Relaxed structures: Cmcm SrSn(010) on Cmcm NiB(010)

5 cells of SrSn(010) on 13 of NiB(010), with [101] along [10-2]; the film is strained by +0.9% and −2.9% in the plane and +0.6% along its normal. The learned potential PET-MAD placed the film on the substrate, for up to three pairs of terminations. DFT then relaxed up to 6 Å on each side of the interface, with the rest of the substrate held and the rest of the film rigid, and the same atoms of each slab alone.

The interface (78 B, 78 Ni, 20 Sn and 20 Sr atoms), relaxed in r2SCAN+rVV10:
196
Lattice="2.9079 5.918 0 -14.5397 8.877 0 0 0 34.56" pbc="T T F"
Ni 0.002 0.741 6.926
Ni -5.814 3.7 6.926
Ni -2.906 3.7 6.926
Ni 0.002 3.7 6.926
Ni -8.722 6.659 6.926
Ni -5.814 6.659 6.926
Ni -2.906 6.659 6.926
Ni 0.002 6.659 6.926
Ni -11.63 9.618 6.926
Ni -8.722 9.618 6.926
Ni -5.814 9.618 6.926
Ni -11.63 12.577 6.926
Ni -8.722 12.577 6.926
B -1.453 2.22 7.336
B -7.269 5.179 7.336
B -4.362 5.179 7.336
B -1.453 5.179 7.336
B 1.454 5.179 7.336
B -13.085 8.138 7.336
B -10.177 8.138 7.336
B -7.269 8.138 7.336
B -4.362 8.138 7.336
B -1.453 8.138 7.336
B -13.085 11.097 7.336
B -10.177 11.097 7.336
B -7.269 11.097 7.336
B -4.361 3.7 8.364
B -1.453 3.7 8.364
B 1.455 3.7 8.364
B -10.177 6.659 8.364
B -7.269 6.659 8.364
B -4.361 6.659 8.364
B -1.453 6.659 8.364
B 1.455 6.659 8.364
B -13.085 9.618 8.364
B -10.177 9.618 8.364
B -7.269 9.618 8.364
B -4.361 9.618 8.364
B -10.177 12.577 8.364
Ni -2.91 2.22 8.973
Ni -0.002 2.22 8.973
Ni -5.817 5.179 8.973
Ni -2.91 5.179 8.973
Ni -0.002 5.179 8.973
Ni -11.633 8.138 8.973
Ni -8.725 8.138 8.973
Ni -5.817 8.138 8.973
Ni -2.91 8.138 8.973
Ni -11.633 11.097 8.973
Ni -8.725 11.097 8.973
Ni -5.817 11.097 8.973
Ni -11.633 14.056 8.973
Ni -4.364 3.699 10.461
Ni -1.456 3.699 10.461
Ni 1.452 3.699 10.461
Ni -10.18 6.658 10.461
Ni -7.272 6.658 10.461
Ni -4.364 6.658 10.461
Ni -1.456 6.658 10.461
Ni 1.452 6.658 10.461
Ni -13.088 9.617 10.461
Ni -10.18 9.617 10.461
Ni -7.272 9.617 10.461
Ni -4.364 9.617 10.461
Ni -10.18 12.576 10.461
B -2.908 2.219 11.023
B 0 2.219 11.023
B -5.816 5.178 11.023
B -2.908 5.178 11.023
B 0 5.178 11.023
B -11.632 8.137 11.023
B -8.724 8.137 11.023
B -5.816 8.137 11.023
B -2.908 8.137 11.023
B -11.632 11.096 11.023
B -8.724 11.096 11.023
B -5.816 11.096 11.023
B -11.632 14.055 11.023
B -0.003 0.742 12.021
B -5.824 3.699 12.023
B -2.902 3.701 12.023
B -0.001 3.703 12.027
B -8.724 6.657 12.021
B -5.815 6.657 12.03
B -2.91 6.659 12.033
B -0.004 6.66 12.028
B -11.63 9.618 12.021
B -8.726 9.615 12.025
B -5.819 9.614 12.027
B -11.634 12.578 12.025
B -8.729 12.576 12.02
Ni -1.453 2.223 12.599
Ni -7.274 5.179 12.599
Ni -4.359 5.178 12.605
Ni -1.447 5.189 12.613
Ni 1.446 5.185 12.608
Ni -13.085 8.142 12.596
Ni -10.18 8.136 12.597
Ni -7.267 8.134 12.609
Ni -4.372 8.13 12.613
Ni -1.458 8.142 12.604
Ni -13.08 11.103 12.602
Ni -10.18 11.097 12.605
Ni -7.279 11.093 12.6
Ni -0.005 0.756 14.055
Ni -5.851 3.709 14.071
Ni -2.875 3.697 14.073
Ni 0.01 3.721 14.091
Ni -8.722 6.647 14.058
Ni -5.813 6.667 14.109
Ni -2.91 6.661 14.105
Ni -0.009 6.66 14.108
Ni -11.621 9.628 14.081
Ni -8.735 9.619 14.083
Ni -5.834 9.594 14.09
Ni -11.628 12.572 14.083
Ni -8.738 12.578 14.075
B -1.458 2.23 14.685
B -7.273 5.179 14.682
B -4.341 5.211 14.677
B -1.422 5.182 14.745
B 1.399 5.185 14.73
B -13.076 8.137 14.661
B -10.186 8.148 14.667
B -7.235 8.137 14.735
B -1.473 8.12 14.668
B -13.042 11.118 14.704
B -10.191 11.1 14.722
B -7.318 11.079 14.681
B -4.403 8.143 14.754
B -4.361 3.704 15.589
B -1.407 3.689 15.738
B -7.257 6.639 15.744
B -10.19 6.659 15.674
B 1.435 6.684 15.736
B -13.074 9.616 15.686
B -10.152 9.608 15.746
B -4.409 9.638 15.732
B -10.214 12.595 15.742
B 1.469 3.708 15.752
B -4.333 6.671 15.765
B -1.496 6.662 15.757
B -7.311 9.619 15.75
Ni 0.022 2.197 16.081
Ni -11.629 8.138 16.13
Ni -8.739 8.068 16.081
Ni -5.859 11.106 16.074
Ni -11.63 14.116 16.053
Ni -2.944 2.231 16.162
Ni -2.898 5.097 16.174
Ni -5.79 5.182 16.151
Ni -2.908 8.229 16.159
Ni -11.618 11.05 16.219
Ni -8.744 11.168 16.17
Ni -0.006 5.226 16.308
Ni -5.838 8.133 16.314
Sn -4.402 3.748 18.099
Sr -1.164 2.646 18.7
Sr -7.541 5.213 18.7
Sr -3.001 6.732 18.723
Sr -9.32 9.314 18.665
Sr -11.018 13.302 18.684
Sn 0.259 5.605 19.451
Sn -6.062 8.145 19.481
Sn -12.501 10.368 19.523
Sn -7.848 12.272 19.538
Sn -0.572 7.68 21.327
Sn 1.144 3.583 21.355
Sn -5.263 6.074 21.384
Sn -6.961 10.175 21.358
Sn -11.636 8.363 21.471
Sr -0.334 0.633 22.007
Sr -2.137 4.763 21.994
Sr -8.396 7.21 22.024
Sr -3.666 8.986 21.955
Sr -10.181 11.32 22.047
Sr 1.158 3.624 24.788
Sr -5.24 5.991 24.788
Sr -0.587 7.766 24.788
Sr -11.637 8.358 24.788
Sr -6.984 10.133 24.788
Sn -0.294 0.664 25.515
Sn -2.039 4.806 25.515
Sn -8.437 7.174 25.515
Sn -3.784 8.949 25.515
Sn -10.181 11.316 25.515
Sn -1.17 2.735 27.462
Sn -7.568 5.103 27.462
Sn -2.915 6.878 27.462
Sn -9.313 9.245 27.462
Sn -11.057 13.388 27.462
Sr -4.366 3.919 27.997
Sr 0.287 5.694 27.997
Sr -6.111 8.061 27.997
Sr -12.508 10.429 27.997
Sr -7.856 12.204 27.997

The strained slab of Cmcm SrSn(010) alone (20 Sn and 20 Sr atoms), relaxed in r2SCAN+rVV10:
40
Lattice="2.9079 5.918 0 -14.5397 8.877 0 0 0 22.4" pbc="T T F"
Sr -1.225 2.823 6.602
Sr -7.623 5.19 6.602
Sr -2.97 6.965 6.602
Sr -9.367 9.332 6.602
Sr -11.112 13.475 6.602
Sn -4.424 4.006 7.179
Sn 0.228 5.781 7.179
Sn -6.169 8.149 7.179
Sn -12.566 10.516 7.179
Sn -7.914 12.291 7.179
Sn 1.101 3.71 9.105
Sn -5.296 6.077 9.105
Sn -0.644 7.853 9.105
Sn -11.694 8.444 9.105
Sn -7.041 10.22 9.105
Sr -0.353 0.751 9.825
Sr -2.098 4.893 9.825
Sr -8.495 7.261 9.825
Sr -3.842 9.036 9.825
Sr -10.24 11.403 9.825
Sr 1.102 3.707 12.56
Sr -5.296 6.074 12.56
Sr -0.643 7.849 12.56
Sr -11.693 8.441 12.56
Sr -7.04 10.216 12.56
Sn -0.35 0.747 13.287
Sn -2.095 4.889 13.287
Sn -8.493 7.257 13.287
Sn -3.84 9.032 13.287
Sn -10.237 11.399 13.287
Sn -1.226 2.818 15.234
Sn -7.624 5.186 15.234
Sn -2.971 6.961 15.234
Sn -9.369 9.328 15.234
Sn -11.113 13.471 15.234
Sr -4.422 4.002 15.769
Sr 0.231 5.777 15.769
Sr -6.167 8.144 15.769
Sr -12.564 10.511 15.769
Sr -7.912 12.287 15.769
